Relaxed point defects in InAlO3 (P63mc)

Each is one defect in a periodic cell, named by the atoms that it adds and removes. Nearby atoms may have rearranged, and its site needn't be the most stable one. Unless it was free, the lattice is the bulk crystal's, which may come from another functional.

One interstitial H atom (Al36HIn36O108, charge +1), loosely relaxed in r2SCAN:
181
Lattice="9.7358 0 0 4.8679 8.4314 0 0 0 23.8306" pbc="T T T"
Al 3.252 0.009 0.009
Al 6.483 0.009 0.009
Al 9.735 0.126 0.039
O 4.867 0.94 0
O 1.625 0.961 0.023
O 8.109 0.961 0.023
Al 4.867 2.806 0.009
Al 8.122 2.819 0.016
Al 11.349 2.82 0.015
O 3.229 3.737 0.023
O 6.506 3.737 0.022
O 9.735 3.751 0.009
Al 6.596 5.563 0.04
Al 9.736 5.615 0.016
Al 12.876 5.564 0.04
O 8.131 6.555 0.023
O 11.339 6.555 0.023
O 3.246 0.006 1.88
O 6.49 0.006 1.88
O 4.868 2.814 1.88
O 8.124 2.822 1.893
O 11.348 2.822 1.893
O 3.281 5.647 1.873
O 6.455 5.646 1.873
O 9.736 5.614 1.893
O 4.868 8.393 1.871
In 1.628 0.943 2.98
In 4.869 0.943 3.001
In 8.109 0.942 2.979
In 3.247 3.75 2.98
In 6.49 3.75 2.981
In 9.737 3.754 3.025
In 8.117 6.567 2.98
In 11.356 6.567 2.98
In 4.869 6.562 3.076
O 3.244 1.882 4.075
O 6.496 1.882 4.075
O 9.737 1.859 4.071
O 4.869 4.672 4.078
O 8.097 4.701 4.072
O 11.378 4.702 4.072
O 6.507 7.51 4.077
O 9.737 7.498 4.075
O 12.968 7.51 4.077
O 4.87 0.946 5.943
O 9.738 3.755 5.924
O 4.87 6.566 5.924
O 1.625 0.946 5.957
O 8.115 0.946 5.957
Al 3.247 1.882 5.959
Al 6.492 1.882 5.959
Al 9.737 1.878 5.958
O 3.248 3.755 5.958
O 6.493 3.755 5.957
Al 4.87 4.685 5.963
Al 8.112 4.694 5.959
Al 11.364 4.694 5.959
O 8.116 6.567 5.957
O 11.36 6.567 5.957
Al 6.497 7.506 5.963
Al 9.738 7.503 5.958
Al 12.978 7.506 5.963
O 3.25 1.879 7.834
O 6.488 1.879 7.834
O 9.737 1.887 7.832
O 4.869 4.699 7.833
O 8.12 4.687 7.831
O 11.353 4.687 7.831
O 6.484 7.497 7.832
O 9.738 7.505 7.834
O 12.989 7.497 7.832
In 1.623 0.943 8.924
In 4.868 0.942 8.935
In 8.113 0.943 8.923
In 3.245 3.753 8.924
In 6.491 3.753 8.925
In 9.736 3.753 8.94
In 4.867 6.564 8.942
In 8.114 6.564 8.923
In 11.359 6.563 8.924
O 3.241 0.004 10.038
O 6.494 0.004 10.038
O 9.735 0.009 10.038
O 1.625 2.814 10.039
O 4.867 2.818 10.038
O 8.11 2.814 10.039
O 6.494 5.625 10.038
O 9.735 5.628 10.038
O 12.977 5.624 10.039
Al 3.246 0.006 11.922
Al 6.49 0.006 11.922
Al 9.736 0.009 11.922
O 3.247 1.88 11.934
O 6.49 1.88 11.934
O 9.737 1.882 11.931
Al 4.868 2.819 11.922
Al 8.113 2.816 11.924
Al 11.359 2.816 11.924
O 4.869 4.693 11.931
O 8.116 4.69 11.936
O 11.358 4.69 11.936
Al 6.492 5.626 11.923
Al 9.736 5.629 11.924
Al 12.981 5.626 11.923
O 6.49 7.501 11.935
O 9.736 7.502 11.929
O 12.983 7.501 11.936
O 3.248 0.004 13.807
O 6.488 0.004 13.807
O 9.736 0.009 13.807
O 4.868 2.818 13.807
O 8.114 2.813 13.809
O 11.358 2.814 13.809
O 3.247 5.624 13.808
O 6.489 5.624 13.808
O 9.736 5.63 13.809
In 3.246 1.878 14.884
In 6.488 1.878 14.885
In 9.735 1.88 14.897
In 4.866 4.688 14.89
In 8.113 4.689 14.886
In 11.358 4.688 14.887
In 6.49 7.499 14.88
In 9.735 7.5 14.896
In 12.98 7.499 14.88
O 1.624 0.936 16.003
O 4.866 0.944 16.004
O 8.108 0.935 16.003
O 3.245 3.75 16.003
O 6.487 3.751 16.002
O 9.734 3.754 16
O 4.866 6.565 16.006
O 8.106 6.562 16.003
O 11.362 6.563 16.003
Al 1.62 0.945 17.863
Al 4.865 0.941 17.868
Al 8.111 0.945 17.862
O 3.242 1.877 17.899
O 6.487 1.877 17.898
O 9.732 1.877 17.883
Al 3.238 3.749 17.862
Al 6.493 3.75 17.862
Al 9.733 3.751 17.865
O 4.865 4.685 17.903
O 8.11 4.687 17.89
O 11.355 4.687 17.89
Al 4.865 6.561 17.863
Al 8.114 6.558 17.863
Al 11.352 6.559 17.863
O 6.489 7.499 17.911
O 9.733 7.498 17.891
O 12.976 7.499 17.912
O 4.866 0.938 19.768
O 1.612 0.953 19.762
O 8.12 0.953 19.762
O 9.734 3.749 19.757
O 3.232 3.752 19.761
O 6.501 3.752 19.761
O 4.866 6.559 19.765
O 8.121 6.551 19.762
O 11.347 6.551 19.762
In 3.244 1.879 20.84
In 6.49 1.879 20.84
In 9.736 1.883 20.84
In 4.867 4.667 20.789
In 8.117 4.686 20.834
In 11.353 4.686 20.834
In 6.508 7.509 20.782
In 9.735 7.498 20.848
In 12.962 7.508 20.781
O 6.504 -0.001 21.962
O 4.868 2.828 21.962
O 8.115 2.818 21.963
O 11.357 2.818 21.963
O 3.279 5.646 21.989
O 6.457 5.647 21.989
O 9.736 5.622 21.964
O 4.868 8.395 21.989
O 8.1 8.43 21.962
H 4.868 6.56 22.773
O 4.867 6.557 23.757

One interstitial H atom (Al36HIn36O108, charge -1), loosely relaxed in r2SCAN:
181
Lattice="9.7358 0 0 4.8679 8.4314 0 0 0 23.8306" pbc="T T T"
Al 3.246 0.151 0.004
O 1.454 0.839 0.037
O 5.039 0.841 0.038
O 8.113 0.93 0.018
Al 1.754 2.735 0.005
Al 4.741 2.736 0.006
Al 8.115 2.816 0.016
O 6.475 3.737 0.034
O 9.752 3.738 0.034
O 3.247 3.943 0.039
Al 6.496 5.618 0.016
Al 9.732 5.618 0.017
Al 12.982 5.691 0.02
O 4.864 6.56 0.018
O 8.113 6.575 0.035
O 11.363 6.56 0.019
Al 11.42 8.396 0.019
Al 14.543 8.395 0.019
O 3.247 0.03 1.889
O 1.649 2.796 1.891
O 4.844 2.796 1.891
O 8.114 2.796 1.904
O 6.479 5.628 1.905
O 9.75 5.628 1.905
O 12.982 5.677 1.946
O 11.407 8.404 1.945
O 14.556 8.403 1.945
In 1.615 0.932 2.95
In 6.486 3.744 2.937
In 9.744 3.743 2.938
In 3.247 3.759 2.948
In 8.115 6.567 2.936
In 4.878 0.932 2.95
In 8.114 0.936 3.021
In 4.868 6.559 3.023
In 11.363 6.56 3.022
O 3.248 1.876 4.09
O 6.482 1.888 4.097
O 9.749 1.887 4.097
O 4.876 4.669 4.098
O 8.116 4.687 4.081
O 11.355 4.669 4.097
O 6.51 7.499 4.097
O 9.722 7.498 4.097
O 12.984 7.497 4.144
Al 3.249 1.875 5.945
Al 8.116 4.686 5.947
O 1.625 0.939 5.99
O 4.873 0.939 5.989
O 8.117 0.949 5.986
Al 6.49 1.881 5.957
Al 9.742 1.881 5.957
O 3.249 3.751 5.99
O 6.498 3.752 5.992
O 9.736 3.752 5.993
Al 4.874 4.68 5.957
Al 11.359 4.681 5.956
O 4.881 6.555 5.985
O 8.117 6.556 5.994
O 11.354 6.555 5.986
Al 6.5 7.497 5.957
Al 9.733 7.497 5.956
Al 12.984 7.497 5.977
O 3.249 1.875 7.847
O 9.738 1.874 7.85
O 11.361 4.686 7.85
O 6.491 7.496 7.85
O 9.74 7.496 7.85
O 6.493 1.874 7.85
O 4.87 4.686 7.85
O 8.115 4.685 7.851
O 12.984 7.495 7.851
In 1.626 0.938 8.923
In 4.869 0.938 8.924
In 8.115 0.939 8.929
In 3.247 3.747 8.923
In 6.493 3.748 8.924
In 9.737 3.748 8.923
In 4.871 6.557 8.93
In 8.115 6.558 8.922
In 11.358 6.557 8.929
O 3.246 0 10.047
O 1.624 2.81 10.047
O 4.868 2.81 10.047
O 8.114 2.811 10.049
O 3.246 5.622 10.049
O 6.493 5.62 10.049
O 9.735 5.62 10.049
O 4.868 8.431 10.049
O 11.36 8.431 10.049
Al 0.003 0.001 11.928
Al 3.247 -0.001 11.927
Al 6.49 0.001 11.929
O 3.248 1.874 11.939
O 6.493 1.874 11.935
O 9.738 1.875 11.935
Al 1.624 2.811 11.927
Al 4.87 2.811 11.928
Al 8.115 2.81 11.929
O 4.87 4.685 11.935
O 8.116 4.685 11.942
O 11.36 4.685 11.935
Al 3.247 5.619 11.929
Al 6.492 5.621 11.929
Al 9.738 5.622 11.929
O 6.492 7.495 11.935
O 9.738 7.495 11.935
O 12.983 7.495 11.941
O 0.005 0.002 13.807
O 6.489 0.002 13.807
O 4.871 2.812 13.807
O 8.114 2.806 13.808
O 11.357 2.812 13.807
O 3.246 5.617 13.807
O 6.488 5.623 13.808
O 9.741 5.623 13.808
O 8.114 8.428 13.807
In 3.245 1.872 14.896
In 6.49 1.873 14.909
In 9.737 1.873 14.908
In 4.868 4.683 14.908
In 8.113 4.683 14.894
In 11.358 4.682 14.908
In 6.492 7.494 14.908
In 9.735 7.494 14.908
In 12.982 7.494 14.889
O 1.626 0.937 15.992
O 4.863 0.937 15.992
O 8.113 0.927 15.995
O 3.245 3.741 15.992
O 6.496 3.749 15.993
O 9.729 3.749 15.994
O 8.113 6.549 15.994
O 4.861 6.56 15.995
O 11.364 6.56 15.995
Al 1.622 0.935 17.877
Al 4.866 0.935 17.877
Al 8.112 0.943 17.872
O 3.243 1.871 17.87
O 6.484 1.873 17.853
O 9.739 1.873 17.854
Al 3.244 3.744 17.877
Al 6.488 3.744 17.88
Al 9.737 3.743 17.88
O 4.866 4.676 17.853
O 8.112 4.681 17.878
O 11.357 4.676 17.853
Al 4.874 6.551 17.871
Al 8.112 6.557 17.88
Al 11.35 6.551 17.872
O 6.493 7.494 17.854
O 9.73 7.494 17.854
O 12.98 7.492 17.889
O 1.618 0.933 19.747
O 4.872 0.933 19.746
O 8.113 0.968 19.731
O 3.245 3.75 19.746
O 4.895 6.54 19.731
O 11.331 6.54 19.731
O 6.483 3.741 19.752
O 9.743 3.741 19.752
O 8.113 6.565 19.752
In 8.114 4.684 20.842
In 12.982 7.494 20.768
In 3.246 1.873 20.854
In 6.49 1.868 20.876
In 9.738 1.868 20.876
In 4.864 4.685 20.876
In 11.364 4.684 20.876
In 6.488 7.498 20.876
In 9.74 7.498 20.876
O 12.982 5.67 21.919
O 11.402 8.407 21.919
O 14.562 8.407 21.919
O 3.247 0.009 21.951
O 1.632 2.806 21.953
O 4.862 2.807 21.953
O 8.115 2.816 21.957
O 6.497 5.619 21.958
O 9.734 5.619 21.958
H 3.246 1.873 23.682

One interstitial H atom (Al76HIn76O228, atomic moments summing to 0.7 μB), relaxed in r2SCAN:
381
Lattice="11.3584 8.4314 0 -1.6226 14.0524 0 3.2453 0 23.8306" pbc="T T T"
Al 1.627 2.809 0.018
O 0 3.749 0.023
O 3.246 3.809 0.043
Al 0.005 5.623 0.015
Al 6.487 5.62 0.015
Al 3.245 5.655 0.019
O 1.62 6.573 0.021
O 4.872 6.57 0.021
O 8.11 6.555 0.022
Al 1.619 8.443 0.014
Al 4.868 8.44 0.014
Al 8.106 8.427 0.014
Al 11.33 8.415 0.02
O -0.004 9.373 0.022
O 3.244 9.373 0.022
O 6.49 9.368 0.021
O 9.722 9.366 0.021
Al -0.003 11.246 0.015
Al 3.248 11.247 0.015
Al 6.499 11.238 0.014
Al 9.739 11.239 0.015
O 1.622 12.179 0.023
O 4.878 12.17 0.021
O 8.118 12.178 0.022
Al 4.897 14.037 0.019
Al 1.622 14.057 0.018
Al 8.124 14.051 0.015
O -0.053 14.959 0.043
O 3.298 14.959 0.043
O 6.505 14.986 0.022
O 9.742 14.99 0.022
Al 3.241 16.861 0.017
Al 6.489 16.859 0.015
Al 9.736 16.863 0.015
O 4.868 17.799 0.023
O 8.111 17.795 0.022
Al 8.107 19.666 0.015
O 9.725 20.601 0.022
O 1.629 2.807 1.893
O 0.004 5.623 1.897
O 3.245 5.643 1.905
O 6.486 5.622 1.897
O 1.622 8.439 1.897
O 4.867 8.438 1.897
O 8.109 8.428 1.897
O 11.34 8.42 1.905
O -0.003 11.245 1.897
O 3.248 11.246 1.897
O 6.497 11.24 1.897
O 9.738 11.238 1.897
O 4.887 14.042 1.905
O 1.622 14.06 1.893
O 8.12 14.05 1.897
O 3.239 16.859 1.893
O 6.489 16.859 1.898
O 9.736 16.863 1.898
O 8.108 19.669 1.897
In 1.617 0.934 2.979
In 0.001 3.748 2.98
In 3.246 3.754 2.979
In 1.623 6.565 2.987
In 4.868 6.564 2.988
In 8.111 6.555 2.985
In -0.001 9.371 2.984
In 3.244 9.373 2.986
In 6.491 9.368 2.985
In 9.731 9.366 2.988
In 1.622 12.18 2.98
In 4.874 12.176 2.988
In 8.117 12.178 2.986
In 3.251 14.986 2.979
In 6.496 14.987 2.988
In 9.739 14.989 2.984
In 4.867 17.799 2.98
In 8.111 17.798 2.985
In 9.731 20.607 2.988
O 1.622 4.685 4.086
O 4.868 4.684 4.086
O 0 7.497 4.089
O 3.245 7.501 4.091
O 6.491 7.496 4.09
O 9.731 7.492 4.091
O 1.622 10.309 4.088
O 4.869 10.305 4.089
O 8.113 10.305 4.09
O 11.359 10.307 4.086
O 0.001 13.116 4.086
O 3.245 13.116 4.085
O 6.497 13.113 4.091
O 9.739 13.116 4.088
O 1.623 15.927 4.082
O 4.868 15.927 4.086
O 8.116 15.925 4.089
O 6.489 18.735 4.088
O 9.734 18.735 4.089
O 1.623 0.937 5.967
Al 3.245 1.874 5.955
O 3.245 3.747 5.967
Al 1.623 4.684 5.959
Al 4.868 4.684 5.959
O 1.623 6.558 5.97
O 4.867 6.558 5.97
O 8.112 6.557 5.972
Al 0 7.495 5.961
Al 3.245 7.497 5.962
Al 6.49 7.494 5.962
Al 9.735 7.494 5.962
O 0 9.369 5.97
O 3.245 9.37 5.972
O 6.491 9.368 5.972
O 9.737 9.368 5.97
Al 1.622 10.306 5.96
Al 4.868 10.305 5.961
Al 8.114 10.304 5.962
Al 11.359 10.305 5.959
O 1.623 12.18 5.969
O 4.869 12.179 5.97
O 8.115 12.178 5.972
O 11.359 12.179 5.969
Al 0 13.115 5.959
Al 3.246 13.116 5.958
Al 6.492 13.115 5.962
Al 9.737 13.115 5.961
O 3.246 14.99 5.967
O 6.491 14.989 5.97
O 9.737 14.989 5.971
Al 4.868 15.926 5.959
Al 8.113 15.925 5.961
O 4.867 17.8 5.969
O 8.113 17.799 5.971
Al 6.49 18.736 5.96
Al 9.735 18.736 5.961
O 9.736 20.61 5.97
O 3.246 1.874 7.84
O 1.624 4.685 7.843
O 4.868 4.685 7.843
O 3.246 7.496 7.845
O 6.491 7.495 7.845
O 9.737 7.496 7.845
O 1.623 10.307 7.844
O 4.869 10.306 7.844
O 8.114 10.306 7.845
O 11.36 10.306 7.843
O 0.001 13.116 7.842
O 3.247 13.116 7.842
O 6.491 13.116 7.845
O 9.737 13.116 7.844
O 4.869 15.927 7.842
O 8.114 15.927 7.844
O 11.36 15.927 7.844
O 6.491 18.737 7.844
O 9.736 18.737 7.844
In 1.624 0.938 8.928
In 3.246 3.747 8.928
In 1.624 6.558 8.93
In 4.869 6.558 8.93
In 8.114 6.558 8.93
In 3.246 9.37 8.931
In 6.491 9.369 8.931
In 9.737 9.369 8.93
In 1.623 12.18 8.929
In 4.869 12.179 8.93
In 8.114 12.18 8.931
In 11.36 12.179 8.929
In 3.246 14.99 8.928
In 6.491 14.991 8.93
In 9.737 14.99 8.93
In 4.868 17.8 8.929
In 8.114 17.8 8.93
In 11.359 17.801 8.93
In 9.737 20.611 8.93
O 1.624 2.811 10.045
O 4.868 2.81 10.045
O 3.246 5.621 10.046
O 6.491 5.621 10.046
O 1.624 8.432 10.046
O 4.869 8.432 10.046
O 8.115 8.432 10.046
O 11.36 8.433 10.046
O 3.246 11.243 10.046
O 6.491 11.243 10.047
O 9.737 11.243 10.046
O 1.624 14.053 10.045
O 4.869 14.053 10.046
O 8.114 14.054 10.046
O 11.36 14.053 10.045
O 6.491 16.864 10.046
O 9.737 16.864 10.046
O 8.114 19.674 10.046
O 11.36 19.674 10.046
O 3.245 1.873 11.936
Al 1.622 2.811 11.928
Al 4.867 2.81 11.928
O 1.622 4.684 11.936
O 4.868 4.684 11.936
Al 3.245 5.62 11.929
Al 6.49 5.62 11.929
O 3.245 7.494 11.937
O 6.491 7.494 11.937
O 9.736 7.495 11.937
Al 1.622 8.431 11.929
Al 4.868 8.431 11.929
Al 8.113 8.431 11.929
Al 11.359 8.431 11.929
O 1.623 10.305 11.936
O 4.868 10.305 11.937
O 8.113 10.305 11.937
O 11.359 10.305 11.936
Al 3.245 11.242 11.929
Al 6.49 11.242 11.929
Al 9.736 11.242 11.929
O 3.245 13.116 11.936
O 6.49 13.116 11.937
O 9.736 13.116 11.936
Al 1.622 14.052 11.928
Al 4.867 14.052 11.929
Al 8.113 14.052 11.929
Al 11.358 14.052 11.928
O 4.868 15.926 11.936
O 8.113 15.926 11.937
O 11.358 15.926 11.937
Al 6.49 16.862 11.929
Al 9.735 16.863 11.929
O 6.491 18.736 11.937
O 9.736 18.737 11.937
Al 8.113 19.673 11.929
Al 11.359 19.673 11.929
O 11.359 21.547 11.936
O 1.622 2.811 13.81
O 4.868 2.81 13.811
O 3.245 5.621 13.811
O 6.49 5.62 13.811
O 1.622 8.431 13.811
O 4.868 8.431 13.811
O 8.113 8.432 13.811
O 11.358 8.431 13.811
O 3.245 11.242 13.811
O 6.49 11.242 13.811
O 9.735 11.242 13.811
O 1.623 14.052 13.811
O 4.867 14.052 13.811
O 8.113 14.052 13.811
O 11.358 14.052 13.811
O 6.49 16.862 13.811
O 9.735 16.863 13.811
O 8.113 19.673 13.811
O 11.358 19.673 13.811
In 3.245 1.874 14.898
In 1.622 4.684 14.898
In 4.867 4.684 14.898
In 8.113 4.684 14.898
In 3.245 7.494 14.898
In 6.49 7.494 14.898
In 9.735 7.495 14.899
In 1.622 10.304 14.899
In 4.868 10.305 14.898
In 8.113 10.306 14.898
In 11.358 10.305 14.898
In 3.244 13.115 14.898
In 6.49 13.116 14.898
In 9.735 13.115 14.898
In 4.867 15.925 14.897
In 8.113 15.926 14.898
In 11.358 15.926 14.899
In 9.735 18.736 14.899
In 11.358 21.547 14.898
O 3.245 3.747 16.002
O 6.49 3.746 16.002
O 1.622 6.557 16.001
O 4.867 6.557 16.001
O 8.112 6.557 16.001
O 3.245 9.368 16.001
O 6.49 9.368 16.001
O 9.735 9.368 16.001
O 12.981 9.368 16.001
O 1.622 12.178 16.001
O 4.867 12.179 16.002
O 8.112 12.179 16.001
O 11.358 12.178 16.001
O 3.245 14.989 16.002
O 6.489 14.99 16.002
O 9.734 14.989 16.001
O 8.112 17.799 16.002
O 11.357 17.799 16.002
O 9.735 20.61 16.001
O 3.244 1.874 17.884
Al 3.245 3.748 17.874
Al 6.49 3.749 17.874
O 4.867 4.685 17.885
O 8.113 4.684 17.885
Al 4.867 6.56 17.873
Al 8.114 6.558 17.873
O 3.244 7.495 17.883
O 6.491 7.495 17.883
O 9.736 7.495 17.883
Al 3.245 9.368 17.874
Al 6.49 9.369 17.874
Al 9.735 9.368 17.874
Al 12.98 9.368 17.873
O 1.622 10.304 17.883
O 4.867 10.305 17.883
O 8.113 10.305 17.883
O 11.357 10.305 17.882
Al 1.621 12.177 17.873
Al 4.867 12.178 17.875
Al 8.114 12.178 17.874
Al 11.359 12.179 17.874
O 3.244 13.115 17.885
O 6.49 13.115 17.885
O 9.736 13.115 17.884
O 12.981 13.116 17.883
Al 3.243 14.988 17.874
Al 6.491 14.989 17.874
Al 9.737 14.989 17.874
Al 12.981 14.99 17.874
O 4.867 15.926 17.889
O 8.113 15.925 17.885
O 11.359 15.926 17.883
Al 8.114 17.8 17.875
Al 11.358 17.799 17.874
O 9.735 18.736 17.884
Al 9.736 20.61 17.874
O 11.358 21.547 17.883
O 3.247 3.746 19.758
O 6.49 3.748 19.758
O 4.865 6.561 19.756
O 8.113 6.56 19.756
O 11.354 6.555 19.757
O 3.244 9.369 19.758
O 6.489 9.372 19.757
O 9.734 9.367 19.757
O 12.977 9.366 19.756
O 1.619 12.174 19.756
O 4.866 12.181 19.758
O 8.115 12.176 19.756
O 11.361 12.176 19.757
O 3.242 14.988 19.758
O 6.491 14.988 19.758
O 9.739 14.988 19.756
O 12.982 14.989 19.758
O 8.111 17.797 19.758
O 11.356 17.798 19.758
In 3.238 1.868 20.845
In 4.868 4.692 20.844
In 8.112 4.692 20.844
In 3.245 7.497 20.846
In 6.489 7.499 20.841
In 9.733 7.495 20.846
In 4.866 10.308 20.845
In 8.114 10.306 20.846
In 11.358 10.301 20.845
In 3.236 13.112 20.845
In 6.497 13.112 20.844
In 9.74 13.113 20.842
In 12.983 13.115 20.845
In 4.865 15.925 20.824
In 8.121 15.92 20.845
In 11.36 15.924 20.846
In 9.733 18.733 20.845
In 12.978 18.734 20.846
In 11.354 21.543 20.842
O 4.852 2.819 21.956
O 3.246 5.622 21.961
O 6.49 5.633 21.959
O 9.734 5.621 21.962
O 4.867 8.437 21.961
O 8.111 8.435 21.961
O 11.355 8.427 21.96
O 3.242 11.242 21.961
O 6.491 11.242 21.961
O 9.74 11.24 21.96
O 12.98 11.24 21.961
O 1.61 14.045 21.96
O 4.867 14.035 21.956
O 8.124 14.045 21.959
O 11.363 14.049 21.961
O 6.504 16.87 21.955
O 9.736 16.86 21.962
O 12.98 16.862 21.962
O 11.353 19.669 21.961
H 4.867 15.926 23.107
